Relaxed structures: I4/mcm Mo5Si3(110) on Fd-3m C(110)

1 cell of Mo5Si3(110) on 4 of C(110), with [001] along [1-10]; the film is strained by +4.5% and +2.9% in the plane and −2.4% along its normal. The learned potential PET-MAD placed the film on the substrate, for up to three pairs of terminations. DFT then relaxed up to 6 Å on each side of the interface, with the rest of the substrate held and the rest of the film rigid, and the same atoms of each slab alone.

The strained slab of I4/mcm Mo5Si3(110) alone (20 Mo and 12 Si atoms), relaxed in r2SCAN+rVV10:
32
Lattice="-5.0329 0 0 -2.5165 -7.1176 0 0 0 25.6" pbc="T T F"
Si -5.035 -1.873 6.633
Mo -2.514 -3.053 6.832
Mo -2.524 -0.691 6.831
Mo -2.548 -6.568 7.798
Mo -5.005 -4.297 7.799
Si -5.043 -6.601 8.961
Si -2.511 -4.264 8.96
Mo -3.782 -1.863 9.059
Mo -1.256 -1.884 9.058
Mo -2.531 -6.485 10.287
Mo -5.023 -4.379 10.287
Mo -2.527 -3.34 11.332
Si -5.036 -1.873 11.292
Mo -2.511 -0.405 11.332
Si -6.294 -5.432 12.342
Si -3.777 -5.432 12.34
Mo -5.037 -3.309 13.323
Mo -5.034 -0.436 13.32
Si -2.519 -1.873 13.422
Mo -5.034 -6.494 14.348
Mo -2.518 -4.371 14.348
Mo -3.779 -1.874 15.643
Mo -1.262 -1.872 15.642
Si -2.515 -6.604 15.665
Si -5.04 -4.258 15.666
Mo -5.031 -6.557 17.009
Mo -2.523 -4.302 17.012
Mo -5.033 -3.259 17.972
Si -2.515 -1.872 17.962
Mo -5.036 -0.473 17.972
Si -6.297 -5.429 18.917
Si -3.78 -5.427 18.928

The interface (88 C, 8 H, 20 Mo and 12 Si atoms), relaxed in r2SCAN+rVV10:
128
Lattice="-5.0329 0 0 -2.5165 -7.1176 0 0 0 40.96" pbc="T T F"
H -5.034 -5.921 6.805
H -2.518 -5.921 6.805
H -6.292 -3.867 6.806
H -3.775 -3.867 6.806
H -5.034 -2.362 6.805
H -2.518 -2.362 6.805
H -3.775 -0.309 6.806
H -1.259 -0.309 6.806
C -5.033 -5.32 7.717
C -2.517 -5.32 7.717
C -6.291 -4.468 7.717
C -3.775 -4.468 7.717
C -5.033 -1.761 7.717
C -2.517 -1.761 7.717
C -3.775 -0.909 7.717
C -1.258 -0.909 7.717
C -6.292 -7.115 8.945
C -3.775 -7.115 8.945
C -5.033 -6.232 8.945
C -2.517 -6.232 8.945
C -3.775 -3.556 8.945
C -1.259 -3.556 8.945
C -5.033 -2.673 8.945
C -2.517 -2.673 8.945
C -5.033 -5.339 10.201
C -2.516 -5.339 10.201
C -6.292 -4.449 10.201
C -3.775 -4.449 10.201
C -5.033 -1.78 10.201
C -2.516 -1.78 10.201
C -3.775 -0.89 10.201
C -1.259 -0.89 10.201
C -5.033 -6.228 11.456
C -2.517 -6.228 11.456
C -3.775 -3.559 11.456
C -1.258 -3.559 11.456
C -5.033 -2.669 11.456
C -2.517 -2.669 11.456
C -3.775 0 11.456
C -1.258 0 11.456
C -5.033 -5.338 12.714
C -2.517 -5.338 12.714
C -6.291 -4.449 12.714
C -3.775 -4.449 12.714
C -5.033 -1.779 12.714
C -2.517 -1.779 12.714
C -3.775 -0.89 12.714
C -1.258 -0.89 12.714
C -5.033 -6.228 13.972
C -2.517 -6.228 13.972
C -3.775 -3.559 13.972
C -1.258 -3.559 13.972
C -5.033 -2.669 13.972
C -2.517 -2.669 13.972
C -3.775 0 13.972
C -1.258 0 13.972
C -5.033 -5.338 15.23
C -2.517 -5.338 15.23
C -6.291 -4.449 15.23
C -3.775 -4.449 15.23
C -5.033 -1.779 15.23
C -2.517 -1.779 15.23
C -3.775 -0.89 15.23
C -1.258 -0.89 15.23
C -5.033 -6.228 16.488
C -2.517 -6.228 16.488
C -3.775 -3.559 16.488
C -1.258 -3.559 16.488
C -5.033 -2.669 16.488
C -2.517 -2.669 16.488
C -3.775 0 16.488
C -1.258 0 16.488
C -5.029 -5.337 17.743
C -2.518 -5.34 17.748
C -6.288 -4.445 17.736
C -2.523 -1.78 17.742
C -3.773 -0.895 17.737
C -3.776 -4.454 17.752
C -5.03 -1.776 17.758
C -1.264 -0.89 17.761
C -6.279 -7.115 18.987
C -2.513 -6.255 19.001
C -5.035 -6.214 19.006
C -3.776 -3.574 19.032
C -1.264 -3.519 18.977
C -5.025 -2.666 19.027
C -2.53 -2.691 18.994
C -3.781 -7.106 19.052
C -2.474 -5.314 20.222
C -6.327 -4.385 20.166
C -2.504 -1.786 20.189
C -3.751 -0.911 20.243
C -5.087 -5.272 20.256
C -3.763 -4.504 20.294
C -5.03 -1.76 20.304
C -1.282 -0.937 20.278
Si -6.248 -6.303 21.419
Mo -2.452 -3.825 22.013
Si -5.027 -2.639 22.086
Mo -2.458 -1.143 22.225
Mo -5.015 -5.072 23.273
Mo -0.043 -0.086 23.375
Si -2.511 -4.856 24.424
Mo -3.801 -2.57 24.509
Mo -1.239 -2.542 24.502
Si -2.538 -0.209 24.549
Mo -5.058 -5.066 25.81
Mo -0.02 -0.05 25.809
Mo -2.527 -4.038 26.843
Si -5.05 -2.585 26.752
Mo -2.532 -1.157 26.842
Si -6.304 -6.157 27.825
Si -3.787 -6.157 27.823
Mo -5.048 -4.034 28.806
Mo -5.045 -1.161 28.803
Si -2.529 -2.598 28.905
Mo -2.529 -5.095 29.847
Mo -2.529 -0.101 29.846
Si -5.02 -4.991 31.138
Mo -3.781 -2.629 31.125
Mo -1.274 -2.569 31.119
Si -5.07 -0.204 31.136
Mo -2.359 -5.033 32.5
Mo -2.694 -0.166 32.495
Mo -5.016 -3.96 33.371
Si -2.515 -2.602 33.434
Mo -5.072 -1.23 33.368
Si -3.79 -6.156 34.181

The strained slab of I4/mcm Mo5Si3(110) alone (20 Mo and 12 Si atoms), relaxed in r2SCAN+rVV10:
32
Lattice="-5.0329 0 0 -2.5165 -7.1176 0 0 0 25.92" pbc="T T F"
Si -6.329 -6.026 6.631
Si -5.071 -2.467 7.303
Mo -2.52 -3.849 7.439
Mo -2.59 -1.087 7.44
Mo -4.875 -4.906 8.313
Mo -0.234 -0.028 8.313
Mo -1.289 -2.532 9.649
Mo -3.819 -2.402 9.649
Si -2.538 -4.85 9.658
Si -2.57 -0.083 9.658
Mo -2.586 -7.106 10.924
Mo -5.039 -4.945 10.925
Si -5.071 -2.467 11.891
Mo -2.553 -3.908 11.976
Mo -2.557 -1.026 11.974
Si -6.329 -6.027 12.957
Si -3.812 -6.027 12.956
Mo -5.073 -3.904 13.939
Mo -5.07 -1.03 13.935
Si -2.554 -2.468 14.038
Mo -5.071 -7.088 14.978
Mo -2.554 -4.964 14.979
Si -5.045 -4.861 16.27
Mo -3.806 -2.499 16.258
Mo -1.3 -2.438 16.251
Si -0.062 -0.073 16.268
Mo -2.384 -4.903 17.633
Mo -2.719 -0.036 17.627
Mo -5.041 -3.83 18.503
Mo -5.097 -1.099 18.5
Si -2.54 -2.471 18.567
Si -3.816 -6.025 19.313

The interface (88 C, 8 H, 20 Mo and 12 Si atoms), relaxed in r2SCAN+rVV10:
128
Lattice="-5.0329 0 0 -2.5165 -7.1176 0 0 0 40.32" pbc="T T F"
H -5.034 -5.921 6.7
H -2.518 -5.921 6.7
H -6.292 -3.867 6.7
H -3.775 -3.867 6.7
H -5.034 -2.362 6.7
H -2.518 -2.362 6.7
H -3.775 -0.309 6.7
H -1.259 -0.309 6.7
C -5.033 -5.32 7.611
C -2.517 -5.32 7.611
C -6.291 -4.468 7.611
C -3.775 -4.468 7.611
C -5.033 -1.761 7.611
C -2.517 -1.761 7.611
C -3.775 -0.909 7.611
C -1.258 -0.909 7.611
C -6.292 -7.115 8.839
C -3.775 -7.115 8.839
C -5.033 -6.232 8.84
C -2.517 -6.232 8.84
C -3.775 -3.556 8.839
C -1.259 -3.556 8.839
C -5.033 -2.673 8.84
C -2.517 -2.673 8.84
C -5.033 -5.339 10.096
C -2.516 -5.339 10.096
C -6.292 -4.449 10.095
C -3.775 -4.449 10.095
C -5.033 -1.78 10.096
C -2.516 -1.78 10.096
C -3.775 -0.89 10.095
C -1.259 -0.89 10.095
C -5.033 -6.228 11.35
C -2.517 -6.228 11.35
C -3.775 -3.559 11.35
C -1.258 -3.559 11.35
C -5.033 -2.669 11.35
C -2.517 -2.669 11.35
C -3.775 0 11.35
C -1.258 0 11.35
C -5.033 -5.338 12.608
C -2.517 -5.338 12.608
C -6.291 -4.449 12.608
C -3.775 -4.449 12.608
C -5.033 -1.779 12.608
C -2.517 -1.779 12.608
C -3.775 -0.89 12.608
C -1.258 -0.89 12.608
C -5.033 -6.228 13.867
C -2.517 -6.228 13.867
C -3.775 -3.559 13.867
C -1.258 -3.559 13.867
C -5.033 -2.669 13.867
C -2.517 -2.669 13.867
C -3.775 0 13.867
C -1.258 0 13.867
C -5.033 -5.338 15.125
C -2.517 -5.338 15.125
C -6.291 -4.449 15.125
C -3.775 -4.449 15.125
C -5.033 -1.779 15.125
C -2.517 -1.779 15.125
C -3.775 -0.89 15.125
C -1.258 -0.89 15.125
C -5.033 -6.228 16.383
C -2.517 -6.228 16.383
C -3.775 -3.559 16.383
C -1.258 -3.559 16.383
C -5.033 -2.669 16.383
C -2.517 -2.669 16.383
C -3.775 0 16.383
C -1.258 0 16.383
C -5.03 -5.329 17.646
C -2.516 -5.328 17.628
C -3.775 -4.444 17.647
C -5.036 -1.785 17.643
C -2.513 -1.783 17.64
C -3.774 -0.895 17.636
C -1.258 -0.897 17.639
C -6.29 -4.441 17.658
C -6.286 -7.089 18.868
C -5.034 -6.233 18.901
C -2.526 -6.225 18.865
C -1.273 -3.555 18.942
C -3.782 -3.549 18.922
C -5.02 -2.676 18.922
C -2.513 -2.672 18.922
C -1.247 -0.006 18.883
C -2.587 -5.355 20.126
C -4.954 -1.77 20.138
C -2.489 -1.763 20.142
C -3.702 -0.88 20.102
C -5.093 -5.31 20.169
C -6.366 -4.483 20.208
C -3.827 -4.468 20.158
C -1.179 -0.92 20.154
Si -3.058 -6.756 21.497
Si -5.647 -6.895 21.631
Mo -3.846 -2.453 21.934
Si -1.567 -3.514 22.033
Mo -4.344 -4.863 22.397
Mo -1.747 -1.018 23.428
Mo -6.866 -5.911 23.516
Si -4.237 -1.187 24.545
Mo -5.499 -3.498 24.611
Si -4.281 -5.872 24.72
Mo -2.954 -3.511 24.653
Mo -6.777 -5.999 26.045
Mo -1.745 -1.021 25.998
Si -1.744 -3.486 26.901
Mo -4.259 -4.927 27.005
Mo -4.264 -2.045 27.003
Si -5.519 -7.045 27.985
Si -3.003 -7.045 27.986
Mo -6.778 -4.939 28.973
Si -4.264 -3.485 29.025
Mo -1.743 -2.031 28.972
Mo -4.261 -5.965 30.015
Mo -4.259 -1.007 30.013
Si -6.783 -5.894 31.327
Mo -5.514 -3.486 31.269
Mo -3.01 -3.484 31.268
Si -1.744 -1.077 31.324
Mo -4.261 -5.848 32.544
Mo -4.257 -1.12 32.541
Mo -1.745 -4.662 33.449
Mo -1.74 -2.296 33.449
Si -4.258 -3.485 33.652

The strained slab of I4/mcm Mo5Si3(110) alone (20 Mo and 12 Si atoms), relaxed in r2SCAN+rVV10:
32
Lattice="-5.0329 0 0 -2.5165 -7.1176 0 0 0 25.6" pbc="T T F"
Si -3.049 -0.016 6.697
Si -0.532 -0.016 6.731
Si -1.79 -3.576 7.582
Mo -4.33 -4.96 7.663
Mo -4.284 -2.19 7.663
Mo -6.797 -5.993 8.631
Mo -1.816 -1.159 8.63
Si -4.307 -5.936 9.936
Mo -5.579 -3.559 9.944
Mo -3.034 -3.593 9.944
Si -4.307 -1.216 9.936
Mo -6.809 -6.096 11.236
Mo -1.805 -1.056 11.235
Si -1.789 -3.577 12.177
Mo -4.305 -5.017 12.28
Mo -4.31 -2.135 12.279
Si -3.048 -0.018 13.26
Si -0.532 -0.018 13.262
Mo -1.791 -5.029 14.249
Mo -1.789 -2.121 14.247
Si -4.31 -3.576 14.3
Mo -4.307 -6.056 15.29
Mo -4.305 -1.098 15.289
Mo -5.56 -3.577 16.544
Mo -3.056 -3.574 16.543
Si -6.828 -5.984 16.603
Si -1.79 -1.167 16.6
Mo -4.307 -5.938 17.82
Mo -4.303 -1.21 17.816
Mo -1.791 -4.752 18.724
Mo -1.786 -2.386 18.724
Si -4.304 -3.576 18.927
